Relaxed structures: Fm-3m Pt(110) on Fm-3m Ac(100)

3 cells of Pt(110) on 2 of Ac(100), with [001] along [011]; the film is strained by +1.7% and −4.2% in the plane and +1.8% along its normal. The learned potential PET-MAD placed the film on the substrate, for up to three pairs of terminations. DFT then relaxed up to 6 Å on each side of the interface, with the rest of the substrate held and the rest of the film rigid, and the same atoms of each slab alone.

The interface (Ac10Pt27), relaxed in r2SCAN+rVV10:
37
Lattice="4.0002 0 0 0 8.0005 0 0 0 38.4" pbc="T T F"
Ac 3.998 0.007 7.213
Ac 3.998 4.007 7.213
Ac 2.001 2.006 9.819
Ac 2.001 6.006 9.819
Ac 0 0 12.503
Ac 0 4 12.503
Ac 1.988 1.993 15.131
Ac 2.006 5.994 15.232
Ac 3.99 4.032 18.206
Ac 3.991 7.93 18.202
Pt 1.992 5.979 19.634
Pt 1.99 0.649 20.142
Pt 1.989 3.308 20.147
Pt 3.99 4.67 21.378
Pt 3.99 7.285 21.375
Pt 3.99 1.977 21.497
Pt 1.989 5.979 22.749
Pt 1.99 0.633 22.92
Pt 1.989 3.323 22.922
Pt 3.989 1.979 24.315
Pt 3.989 4.66 24.264
Pt 3.989 7.299 24.262
Pt 1.989 0.646 25.7
Pt 1.989 3.313 25.7
Pt 1.989 5.98 25.7
Pt 3.989 1.978 27.089
Pt 3.989 4.644 27.089
Pt 3.989 7.311 27.089
Pt 1.989 0.642 28.493
Pt 1.989 3.309 28.493
Pt 1.989 5.976 28.493
Pt 3.992 1.971 30.003
Pt 3.992 4.638 30.003
Pt 3.992 7.304 30.003
Pt 1.993 0.636 31.205
Pt 1.993 3.303 31.205
Pt 1.993 5.969 31.205

The strained slab of Fm-3m Pt(110) alone (Pt27), relaxed in r2SCAN+rVV10:
27
Lattice="4.0002 0 0 0 8.0005 0 0 0 25.6" pbc="T T F"
Pt 1.988 0.636 7.325
Pt 1.988 3.303 7.325
Pt 1.988 5.97 7.326
Pt 3.987 1.971 8.518
Pt 3.987 4.637 8.519
Pt 3.987 7.304 8.519
Pt 1.985 0.638 10.034
Pt 1.984 3.305 10.034
Pt 1.985 5.972 10.034
Pt 3.984 1.973 11.41
Pt 3.984 4.64 11.41
Pt 3.984 7.307 11.41
Pt 1.984 0.641 12.806
Pt 1.984 3.308 12.806
Pt 1.984 5.975 12.806
Pt 3.983 1.973 14.195
Pt 3.983 4.639 14.195
Pt 3.983 7.306 14.195
Pt 1.983 0.637 15.599
Pt 1.983 3.304 15.599
Pt 1.983 5.971 15.599
Pt 3.986 1.966 17.108
Pt 3.986 4.633 17.108
Pt 3.986 7.299 17.108
Pt 1.988 0.631 18.311
Pt 1.988 3.297 18.311
Pt 1.988 5.964 18.311
